Relaxed surfaces of CaBaAu2As2 (Pnnm)

Miller indices refer to the conventional cell with roughly a = 8.4 Å, b = 7.8 Å, c = 4.4 Å. A slab's termination, or an adsorbate's site, needn't be the most stable one. Unless it was free, the lattice is the bulk crystal's, which may come from another functional.

A (201) slab (16 As, 16 Au, 8 Ba and 8 Ca atoms), relaxed in r2SCAN+rVV10:
48
Lattice="7.8494 0 0 0 12.2817 0 0 0 26.7942" pbc="T T F"
As 1.308 9.329 7.749
Ba 0.069 0.059 7.863
As 6.701 3.603 8.17
Au 6.722 9.113 8.274
Ca 7.78 6.319 8.386
Au 1.19 2.982 8.584
As 2.935 1.323 9.198
Ba 3.896 4.738 9.347
Au 2.467 7.814 9.403
Au 5.447 1.752 9.46
As 5.02 7.938 9.689
Ca 3.769 10.721 9.667
Au 1.368 0.185 10.965
As 6.667 0.198 11.144
As 1.253 6.194 11.08
Au 6.47 6.272 11.113
Ca 7.653 3.249 11.244
Ba 0.049 9.33 11.176
Ba 3.922 1.572 12.536
As 2.687 10.712 12.524
Au 2.559 4.627 12.592
Ca 3.876 7.722 12.64
Au 5.272 10.776 12.551
As 5.122 4.763 12.709
As 1.197 2.968 14.085
Ca 7.801 0.009 14.155
Au 6.484 3.104 14.202
Au 1.347 9.237 14.243
Ba 7.847 6.159 14.259
As 6.611 9.301 14.27
Ca 3.729 4.482 15.55
As 2.742 7.533 15.65
Ba 3.973 10.683 15.619
Au 2.545 1.459 15.681
As 5.178 1.537 15.714
Au 5.292 7.546 15.829
Ca 7.693 9.292 17.127
As 1.096 12.075 17.105
Au 1.523 5.979 17.334
Ba 7.821 2.993 17.447
Au 6.391 12.198 17.391
As 6.86 6.408 17.596
Au 5.115 4.749 18.21
Ca 3.855 1.412 18.409
Au 2.798 10.9 18.52
As 2.776 4.128 18.624
Ba 3.994 7.672 18.931
As 5.233 10.683 19.045

A (211) slab (16 As, 16 Au, 8 Ba and 8 Ca atoms), relaxed in r2SCAN+rVV10 with the first 24 atoms held:
48
Lattice="9.0079 0 0 4.3358 11.4909 0 0 0 25.5056" pbc="T T F"
Au 8.926 3.288 10.814
As 6.685 8.891 10.758
Au 4.422 3.337 10.859
As 11.189 9.154 10.995
Ca 0 0 11.324
Ba 4.504 0 11.324
Ba 2.168 5.745 11.324
Ca 6.672 5.745 11.324
As 2.155 2.337 11.653
Au 4.417 8.203 11.833
Au 8.921 8.153 11.788
As 6.659 2.6 11.89
As 4.517 6.31 13.616
Au 6.758 0.707 13.672
Au 2.254 0.757 13.717
As 9.021 6.573 13.853
Ca 4.504 3.165 14.182
Ba 9.008 3.165 14.182
Ba 6.672 8.91 14.182
Ca 11.176 8.91 14.182
As 4.323 11.247 14.511
Au 6.754 5.573 14.646
As 4.491 0.019 14.748
Au 2.25 5.622 14.691
As 8.86 11.448 7.882
Au 10.98 5.525 8.131
Ba 6.716 2.43 8.198
As 9.075 0.279 8.32
Au 6.445 5.711 8.279
Ba 4.318 8.353 8.411
As 4.232 4.71 8.523
Ca 2.333 2.211 8.629
Ca 8.893 8.484 8.788
Au 6.645 10.708 8.855
Au 11.094 10.761 8.911
As 8.737 5.403 9.034
As 2.439 3.507 16.471
Au 4.418 9.64 16.595
Ca 2.283 0.426 16.718
Au 8.867 9.693 16.651
Ca 8.843 6.699 16.877
As 6.944 4.2 16.982
Ba 6.858 0.557 17.095
Au 4.73 3.199 17.227
As 11.109 8.631 17.186
Ba 4.46 6.48 17.308
Au 9.204 3.385 17.375
As 6.651 8.953 17.624

A (031) slab (20 As, 20 Au, 10 Ba and 10 Ca atoms), relaxed in r2SCAN+rVV10:
60
Lattice="8.5281 0 0 0 15.4067 0 0 0 24.9421" pbc="T T F"
As 5.79 6.216 7.661
Au 3.555 7.465 7.697
As 7.002 13.919 7.661
Au 0.709 15.169 7.697
As 2.313 1.628 7.843
As 1.951 9.332 7.843
Ba 8.444 3.854 7.887
Ba 4.348 11.558 7.887
Au 6.684 0.901 8.408
Ca 4.06 3.875 8.448
Au 6.108 8.604 8.408
Ca 0.204 11.578 8.448
Ba 0.14 7.668 10.021
Ba 4.124 15.371 10.021
Au 6.224 5.352 10.077
Au 6.568 13.055 10.077
As 6.433 2.653 10.169
As 6.359 10.357 10.169
Au 1.942 2.438 10.286
As 2.014 5.062 10.269
Au 2.322 10.142 10.286
As 2.25 12.765 10.269
Ca 4.157 7.58 10.559
Ca 0.107 15.283 10.559
Au 6.477 1.287 12.381
As 6.492 6.393 12.4
Au 6.315 8.99 12.381
As 6.3 14.097 12.4
As 2.036 1.212 12.542
Ca 0 3.803 12.471
Ba 4.264 3.803 12.471
As 2.228 8.915 12.542
Ba 0 11.506 12.471
Ca 4.264 11.506 12.471
Au 2.051 6.318 12.561
Au 2.213 14.022 12.561
Ca 4.371 0.025 14.383
Ca 8.421 7.729 14.383
As 6.514 2.543 14.673
Au 6.586 5.167 14.656
As 6.278 10.247 14.673
Au 6.206 12.87 14.656
As 2.095 4.952 14.773
As 2.169 12.655 14.773
Au 2.304 2.253 14.865
Ba 4.404 7.641 14.921
Au 1.96 9.956 14.865
Ba 8.388 15.344 14.921
Ca 4.468 3.73 16.494
Au 1.844 6.704 16.534
Ca 8.324 11.433 16.494
Au 2.42 14.408 16.534
Ba 0.084 3.751 17.055
As 6.215 5.977 17.099
Ba 4.18 11.454 17.055
As 6.577 13.68 17.099
Au 4.973 0.14 17.245
Au 7.819 7.843 17.245
As 2.738 1.389 17.281
As 1.526 9.093 17.281

A (010) slab (16 As, 16 Au, 8 Ba and 8 Ca atoms), relaxed in r2SCAN+rVV10 with the first 20 atoms held:
48
Lattice="8.5281 0 0 0 8.8381 0 0 0 31.4989" pbc="T T F"
Ca 0 0 13.162
Ba 4.264 0 13.162
Ca 0 4.419 13.162
Ba 4.264 4.419 13.162
As 6.573 2.21 14.391
As 6.573 6.629 14.391
Au 2.098 2.21 14.5
Au 2.098 6.629 14.5
Au 6.362 0 15.749
Au 6.362 4.419 15.749
As 2.309 0 15.858
As 2.309 4.419 15.858
Ba 0 2.21 17.087
Ca 4.264 2.21 17.087
Ba 0 6.629 17.087
Ca 4.264 6.629 17.087
As 6.219 0 18.316
As 6.219 4.419 18.316
Au 2.166 0 18.425
Au 2.166 4.419 18.425
As 2.199 4.419 8.138
As 2.761 0 8.154
Ba 0.047 2.195 8.857
Ba 0.047 6.644 8.857
Au 5.107 0 9.013
Ca 3.912 2.562 9.522
Ca 3.912 6.276 9.522
As 6.317 4.419 10.369
Au 2.103 0 10.605
As 6.95 0 10.62
Au 1.831 4.419 10.681
Au 6.525 2.268 11.761
Au 6.525 6.57 11.761
As 1.896 2.196 11.987
As 1.896 6.642 11.987
As 2.324 2.196 19.809
Au 6.281 2.226 19.76
As 2.324 6.642 19.809
Au 6.281 6.612 19.76
Ca 8.36 4.419 20.341
Ca 8.277 0 20.443
Ba 4.211 4.419 21.272
Ba 4.327 0 21.369
Au 0.838 2.187 21.874
Au 0.838 6.651 21.874
As 6.88 2.002 22.386
As 6.88 6.836 22.386
Au 6.947 4.419 22.847

A (001) slab (12 As, 12 Au, 6 Ba and 6 Ca atoms), relaxed in r2SCAN+rVV10:
36
Lattice="7.8494 0 0 0 8.5281 0 0 0 26.8476" pbc="T T F"
Au 7.82 0.646 7.533
As 1.58 2.498 7.604
As 6.629 6.914 7.589
Ba 3.863 0.152 7.738
Ca 3.69 4.266 8.31
Au 1.139 6.573 8.316
Ba 7.646 4.148 9.83
Au 5.384 6.584 9.871
As 5.027 2.262 10.027
Au 2.371 2.131 10.081
As 2.79 6.309 10.147
Ca 7.704 0.06 10.362
Au 6.401 2.159 12.248
Ba 3.863 0.033 12.304
As 1.147 2 12.304
Ca 3.852 4.227 12.283
Au 1.242 6.399 12.261
As 6.531 6.495 12.275
Ca 7.776 0.041 14.495
Au 2.477 2.109 14.53
As 5.072 2.268 14.475
Ba 7.787 4.235 14.474
As 2.606 6.302 14.503
Au 5.166 6.397 14.518
Ca 3.779 4.208 16.416
As 6.715 6.487 16.631
Au 6.296 2.137 16.698
As 1.102 2.006 16.751
Ba 3.721 0.12 16.948
Au 1.459 6.212 16.908
Ca 7.615 0.002 18.468
Au 5.064 6.223 18.462
Ba 7.787 4.116 19.04
As 5.504 1.77 19.174
Au 3.896 3.622 19.245
As 2.705 5.882 19.189

A (010) slab (16 As, 16 Au, 8 Ba and 8 Ca atoms), relaxed in r2SCAN+rVV10 with the first 24 atoms held:
48
Lattice="8.5281 0 0 0 8.8381 0 0 0 32.7482" pbc="T T F"
Au 6.362 0 13.074
Au 6.362 4.419 13.074
As 2.309 0 13.183
As 2.309 4.419 13.183
Ba 0 2.21 14.412
Ca 4.264 2.21 14.412
Ba 0 6.629 14.412
Ca 4.264 6.629 14.412
As 6.219 0 15.641
As 6.219 4.419 15.641
Au 2.166 0 15.749
Au 2.166 4.419 15.749
Au 6.43 2.21 16.999
Au 6.43 6.629 16.999
As 1.955 2.21 17.107
As 1.955 6.629 17.107
Ca 0 0 18.336
Ba 4.264 0 18.336
Ca 0 4.419 18.336
Ba 4.264 4.419 18.336
As 6.573 2.21 19.565
As 6.573 6.629 19.565
Au 2.098 2.21 19.674
Au 2.098 6.629 19.674
Au 1.656 0.103 8.674
As 1.517 2.514 9.148
As 1.987 6.56 9.251
Au 7.725 2.245 10.013
Ba 4.227 4.401 10.189
Ba 4.377 8.778 10.27
Ca 0.256 4.786 10.82
Ca 0.173 8.511 11.045
Au 2.115 2.167 11.697
As 6.441 6.595 11.673
As 6.03 2.209 11.807
Au 2.376 6.63 11.844
As 1.766 4.419 20.941
Au 6.64 8.837 20.904
As 2.177 0.033 21.075
Au 6.379 4.461 21.051
Ca 4.437 6.956 21.703
Ca 4.52 1.842 21.929
Ba 0.113 6.689 22.478
Ba 8.491 2.227 22.559
Au 3.461 4.383 22.735
As 6.251 0.069 23.497
As 5.781 4.115 23.601
Au 5.92 6.526 24.074
